AgGa2AsSeS (C2221)

This crystal was derived from AgGa2AsSe2 (I-4m2; itself a constructed crystal) by replacing 50% of the Se by S in an ordered pattern.

VASP relaxed the cell in PBEsol, with PBE PAW potentials (S, Ga_d, As, Se, Ag), a 450 eV cutoff, Gaussian smearing of 0.02 eV. That geometry also served for the hybrid HSE06 (VASP). A copy was also relaxed with the machine-learned potential PET-OMat-S.

Computing times, on virtual CPUs of a shared Intel Xeon server
Method | k-points | One run
PBEsol (VASP) | 4×4×4 | not given
r2SCAN (GPAW) | 4×4×4 | 2.8 min on 8 CPUs
mTASK (VASP) | 4×4×4 | not given
M06-SX (VASP) | 3×3×3 | not given
HSE06 (VASP) | 3×3×3 | not given
PET-OMat-S | n/a | under 1 s on 1 CPU
One run is the wall time to compute the 12-atom cell from scratch, at fixed geometry with those k-points, plus any analysis of its bands, orbitals and charges, which differs between methods.

The formation energy's elemental references include the S8 molecule.

The crystal is orthorhombic (C2221). Its primitive cell in extended XYZ format, in Å:
12
Lattice="-3.917 3.917 0 -3.928 -3.928 0 1.964 1.964 8.8359" pbc="T T T"
Ga -3.901 3.884 5.845
Ga -3.939 0.028 5.845
Ga -1.925 1.942 2.991
Ga -1.997 -1.948 2.991
As -5.884 -0.008 4.399
As -1.961 -0.003 4.437
Se -3.92 1.956 1.556
Se 0.003 1.961 7.28
S -3.925 -1.967 1.682
S -3.92 1.956 7.154
Ag -3.784 -3.784 0
Ag -4.067 -0.15 0

Ga has 2 As at 2.42 to 2.43, 1 S at 2.33 and 1 Se at 2.46 Å; Ag has 2 S at 2.48 and 2 Se at 2.62 Å.

Property | PBEsol | HSE06 | PET-OMat-S
Band gap (eV) | 0.00 | 1.07 | n/a
Formation energy (eV/atom) | −0.386 | n/a | −0.407
Volume per atom (Å³) | 22.66 | n/a | 23.98
Bulk modulus (GPa) | 65 | n/a | 55

It has no band gap in PBEsol.

At 0 K, PBEsol finds no imaginary vibration at the zone centre.